Relaxed surfaces of PdZn3Cu6Au6 (P4/mmm)

Miller indices refer to the conventional cell with roughly a = 2.9 Å, c = 27.1 Å. A slab's termination, or an adsorbate's site, needn't be the most stable one. Unless it was free, the lattice is the bulk crystal's, which may come from another functional.

A (001) slab (6 Au, 6 Cu, 1 Pd and 3 Zn atoms), relaxed in RPBE with the first 8 atoms held:
16
Lattice="3.0109 0 0 0 3.0109 0 0 0 39.1735" pbc="T T F"
Au 0 0 5.901
Cu 1.505 1.505 7.562
Au 0 0 9.3
Cu 1.505 1.505 10.997
Cu 0 0 12.391
Zn 1.505 1.505 13.857
Pd 0 0 15.497
Zn 1.505 1.505 17.137
Cu 0 0 18.603
Cu 1.505 1.505 19.997
Au 0 0 21.707
Cu 1.505 1.505 23.427
Au 0 0 25.123
Au 1.505 1.505 27.268
Zn 0 0 29.056
Au 1.505 1.505 30.774

A (001) slab with O added as an adsorbate (24 Au, 24 Cu, 1 O, 4 Pd and 12 Zn atoms), relaxed in RPBE with the first 32 atoms held:
65
Lattice="6.0219 0 0 0 6.0219 0 0 0 39.1735" pbc="T T F"
Au 1.505 1.505 5.929
Au 4.516 1.505 5.929
Au 1.505 4.516 5.929
Au 4.516 4.516 5.929
Zn 0 0 7.648
Zn 3.011 0 7.648
Zn 0 3.011 7.648
Zn 3.011 3.011 7.648
Au 1.505 1.505 9.438
Au 4.516 1.505 9.438
Au 1.505 4.516 9.438
Au 4.516 4.516 9.438
Au 0 0 11.569
Au 3.011 0 11.569
Au 0 3.011 11.569
Au 3.011 3.011 11.569
Cu 1.505 1.505 13.261
Cu 4.516 1.505 13.261
Cu 1.505 4.516 13.261
Cu 4.516 4.516 13.261
Au 0 0 14.977
Au 3.011 0 14.977
Au 0 3.011 14.977
Au 3.011 3.011 14.977
Cu 1.505 1.505 16.676
Cu 4.516 1.505 16.676
Cu 1.505 4.516 16.676
Cu 4.516 4.516 16.676
Cu 0 0 18.07
Cu 3.011 0 18.07
Cu 0 3.011 18.07
Cu 3.011 3.011 18.07
Zn 1.505 1.505 19.526
Zn 4.516 1.505 19.529
Zn 1.505 4.516 19.529
Zn 4.516 4.516 19.531
Pd 0.002 0.002 21.166
Pd 3.009 0.002 21.166
Pd 0.002 3.009 21.166
Pd 3.009 3.009 21.166
Zn 1.505 1.505 22.798
Zn 4.516 1.505 22.793
Zn 1.505 4.516 22.793
Zn 4.516 4.516 22.785
Cu 3.016 3.016 24.247
Cu 6.017 3.016 24.247
Cu 3.016 6.017 24.247
Cu 6.017 6.017 24.247
Cu 1.505 1.505 25.624
Cu 4.516 1.505 25.636
Cu 1.505 4.516 25.636
Cu 4.516 4.516 25.649
Au 0.006 0.006 27.329
Au 3.005 0.006 27.329
Au 0.006 3.005 27.329
Au 3.005 3.005 27.329
Cu 4.516 1.505 29.043
Cu 1.505 4.516 29.043
Cu 1.505 1.505 29.081
Cu 4.516 4.516 29.053
Au 3.081 3.081 30.733
Au 5.951 3.081 30.733
Au 3.081 5.951 30.733
Au 5.951 5.951 30.733
O 1.505 1.505 31.418

A (001) slab with O added as an adsorbate (24 Au, 24 Cu, 1 O, 4 Pd and 12 Zn atoms), relaxed in RPBE with the first 32 atoms held:
65
Lattice="6.0219 0 0 0 6.0219 0 0 0 39.1735" pbc="T T F"
Au 0 0 5.901
Au 3.011 0 5.901
Au 0 3.011 5.901
Au 3.011 3.011 5.901
Cu 1.505 1.505 7.562
Cu 4.516 1.505 7.562
Cu 1.505 4.516 7.562
Cu 4.516 4.516 7.562
Au 0 0 9.3
Au 3.011 0 9.3
Au 0 3.011 9.3
Au 3.011 3.011 9.3
Cu 1.505 1.505 10.997
Cu 4.516 1.505 10.997
Cu 1.505 4.516 10.997
Cu 4.516 4.516 10.997
Cu 0 0 12.391
Cu 3.011 0 12.391
Cu 0 3.011 12.391
Cu 3.011 3.011 12.391
Zn 1.505 1.505 13.857
Zn 4.516 1.505 13.857
Zn 1.505 4.516 13.857
Zn 4.516 4.516 13.857
Pd 0 0 15.497
Pd 3.011 0 15.497
Pd 0 3.011 15.497
Pd 3.011 3.011 15.497
Zn 1.505 1.505 17.137
Zn 4.516 1.505 17.137
Zn 1.505 4.516 17.137
Zn 4.516 4.516 17.137
Cu 3.018 0 18.599
Cu 6.015 0 18.599
Cu 0.006 3.011 18.599
Cu 3.005 3.011 18.599
Cu 1.505 1.496 19.989
Cu 4.516 1.514 19.993
Cu 1.505 4.526 19.989
Cu 4.516 4.508 19.993
Au 3.019 0 21.689
Au 6.014 0 21.689
Au 0.009 3.011 21.689
Au 3.002 3.011 21.689
Cu 1.505 1.487 23.405
Cu 4.516 1.521 23.4
Cu 1.505 4.535 23.405
Cu 4.516 4.501 23.4
Au 3.025 0 25.094
Au 6.008 0 25.094
Au 0.013 3.011 25.091
Au 2.998 3.011 25.091
Au 1.505 1.496 27.233
Au 4.516 1.534 27.236
Au 1.505 4.526 27.233
Au 4.516 4.488 27.236
Zn 0.034 0 29.002
Zn 2.977 0 29.002
Zn 0.103 3.011 29.067
Zn 2.908 3.011 29.067
Au 4.516 1.497 30.628
Au 4.516 4.525 30.628
Au 1.505 1.643 30.964
Au 1.505 4.379 30.964
O 1.505 0 32.167

A (001) slab with O2H added as an adsorbate (24 Au, 24 Cu, 1 H, 2 O, 4 Pd and 12 Zn atoms), relaxed in RPBE with the first 32 atoms held:
67
Lattice="6.0219 0 0 0 6.0219 0 0 0 39.1735" pbc="T T F"
Au 0 0 5.901
Au 3.011 0 5.901
Au 0 3.011 5.901
Au 3.011 3.011 5.901
Cu 1.505 1.505 7.562
Cu 4.516 1.505 7.562
Cu 1.505 4.516 7.562
Cu 4.516 4.516 7.562
Au 0 0 9.3
Au 3.011 0 9.3
Au 0 3.011 9.3
Au 3.011 3.011 9.3
Cu 1.505 1.505 10.997
Cu 4.516 1.505 10.997
Cu 1.505 4.516 10.997
Cu 4.516 4.516 10.997
Cu 0 0 12.391
Cu 3.011 0 12.391
Cu 0 3.011 12.391
Cu 3.011 3.011 12.391
Zn 1.505 1.505 13.857
Zn 4.516 1.505 13.857
Zn 1.505 4.516 13.857
Zn 4.516 4.516 13.857
Pd 0 0 15.497
Pd 3.011 0 15.497
Pd 0 3.011 15.497
Pd 3.011 3.011 15.497
Zn 1.505 1.505 17.137
Zn 4.516 1.505 17.137
Zn 1.505 4.516 17.137
Zn 4.516 4.516 17.137
Cu 3.011 0 18.584
Cu 0 3.013 18.611
Cu 3.011 3.011 18.59
Cu 0 6.019 18.604
Cu 1.522 1.5 19.99
Cu 4.5 1.5 19.989
Cu 1.526 4.522 19.993
Cu 4.496 4.522 19.994
Au 3.011 0.003 21.722
Au 0 3.012 21.662
Au 3.011 3.007 21.706
Au 0 6.021 21.675
Cu 1.475 1.512 23.409
Cu 4.547 1.512 23.41
Cu 1.484 4.509 23.403
Cu 4.538 4.509 23.406
Au 3.01 0 25.075
Au 0.001 3.019 25.125
Au 3.01 3.01 25.083
Au 0.002 6.012 25.113
Au 1.505 1.5 27.228
Au 4.516 1.501 27.214
Au 1.521 4.515 27.26
Au 4.498 4.517 27.257
Zn 6.013 0.027 29.041
Zn 6.013 2.967 29.043
Zn 3.007 0.065 29.068
Zn 3.01 2.931 29.054
Au 1.504 4.503 30.689
Au 4.502 4.5 30.693
Au 1.546 1.492 30.857
Au 4.443 1.484 30.858
O 6.013 1.713 32.591
O 5.953 0.581 33.524
H 0.648 0.83 34.139

A (001) slab with O2H added as an adsorbate (24 Au, 24 Cu, 1 H, 2 O, 4 Pd and 12 Zn atoms), relaxed in RPBE with the first 32 atoms held:
67
Lattice="6.0219 0 0 0 6.0219 0 0 0 39.1735" pbc="T T F"
Au 0 0 5.901
Au 3.011 0 5.901
Au 0 3.011 5.901
Au 3.011 3.011 5.901
Cu 1.505 1.505 7.562
Cu 4.516 1.505 7.562
Cu 1.505 4.516 7.562
Cu 4.516 4.516 7.562
Au 0 0 9.3
Au 3.011 0 9.3
Au 0 3.011 9.3
Au 3.011 3.011 9.3
Cu 1.505 1.505 10.997
Cu 4.516 1.505 10.997
Cu 1.505 4.516 10.997
Cu 4.516 4.516 10.997
Cu 0 0 12.391
Cu 3.011 0 12.391
Cu 0 3.011 12.391
Cu 3.011 3.011 12.391
Zn 1.505 1.505 13.857
Zn 4.516 1.505 13.857
Zn 1.505 4.516 13.857
Zn 4.516 4.516 13.857
Pd 0 0 15.497
Pd 3.011 0 15.497
Pd 0 3.011 15.497
Pd 3.011 3.011 15.497
Zn 1.505 1.505 17.137
Zn 4.516 1.505 17.137
Zn 1.505 4.516 17.137
Zn 4.516 4.516 17.137
Cu 3.011 0.001 18.593
Cu 0 3.012 18.602
Cu 3.011 3.01 18.592
Cu 0 6.021 18.604
Cu 1.514 1.507 19.992
Cu 4.508 1.507 19.989
Cu 1.517 4.516 19.989
Cu 4.505 4.515 19.993
Au 3.012 0.002 21.701
Au 6.021 0 21.676
Au 0 3.012 21.678
Au 3.011 3.01 21.704
Cu 1.492 1.505 23.408
Cu 4.53 1.505 23.405
Cu 1.496 4.52 23.4
Cu 4.527 4.518 23.409
Au 0 3.018 25.104
Au 3.011 3.017 25.09
Au 0 6.018 25.107
Au 3.012 6.019 25.09
Au 1.509 1.509 27.226
Au 4.519 1.509 27.206
Au 1.5 4.519 27.237
Au 4.506 4.518 27.281
Zn 2.985 0.052 29.05
Zn 0.021 0.047 29.054
Zn 0.025 2.964 29.057
Zn 2.981 2.962 29.054
Au 1.504 4.518 30.717
Au 4.515 4.516 30.684
Au 4.506 1.506 30.773
Au 1.55 1.494 30.906
O 1.167 1.502 33.057
O 5.769 1.577 33.339
H 5.613 0.707 33.759

A (001) slab (24 Au, 24 Cu, 4 Pd and 12 Zn atoms), relaxed in RPBE with the first 32 atoms held:
64
Lattice="6.0219 0 0 0 6.0219 0 0 0 39.1735" pbc="T T F"
Au 0 0 5.901
Au 3.011 0 5.901
Au 0 3.011 5.901
Au 3.011 3.011 5.901
Cu 1.505 1.505 7.562
Cu 4.516 1.505 7.562
Cu 1.505 4.516 7.562
Cu 4.516 4.516 7.562
Au 0 0 9.3
Au 3.011 0 9.3
Au 0 3.011 9.3
Au 3.011 3.011 9.3
Cu 1.505 1.505 10.997
Cu 4.516 1.505 10.997
Cu 1.505 4.516 10.997
Cu 4.516 4.516 10.997
Cu 0 0 12.391
Cu 3.011 0 12.391
Cu 0 3.011 12.391
Cu 3.011 3.011 12.391
Zn 1.505 1.505 13.857
Zn 4.516 1.505 13.857
Zn 1.505 4.516 13.857
Zn 4.516 4.516 13.857
Pd 0 0 15.497
Pd 3.011 0 15.497
Pd 0 3.011 15.497
Pd 3.011 3.011 15.497
Zn 1.505 1.505 17.137
Zn 4.516 1.505 17.137
Zn 1.505 4.516 17.137
Zn 4.516 4.516 17.137
Cu 0 0 18.606
Cu 3.011 -0.001 18.595
Cu 0 3.01 18.61
Cu 3.011 3.011 18.599
Cu 1.514 1.502 19.994
Cu 4.507 1.502 19.994
Cu 1.513 4.518 19.994
Cu 4.507 4.518 19.994
Au 3.01 3.01 21.699
Au 6.021 3.01 21.679
Au 3.01 6.021 21.706
Au 6.021 6.021 21.686
Cu 1.494 1.507 23.405
Cu 4.526 1.507 23.405
Cu 1.494 4.512 23.405
Cu 4.526 4.512 23.405
Au 3.01 3.009 25.095
Au 6.021 3.009 25.108
Au 3.01 6.02 25.09
Au 6.021 6.02 25.104
Au 1.505 1.501 27.242
Au 4.512 1.501 27.242
Au 1.505 4.514 27.242
Au 4.512 4.514 27.242
Zn 3.008 3.005 29.036
Zn 6.019 3.006 29.033
Zn 3.008 6.02 29.038
Zn 6.019 6.019 29.034
Au 1.5 1.501 30.758
Au 4.514 1.501 30.759
Au 1.501 4.512 30.754
Au 4.514 4.511 30.754
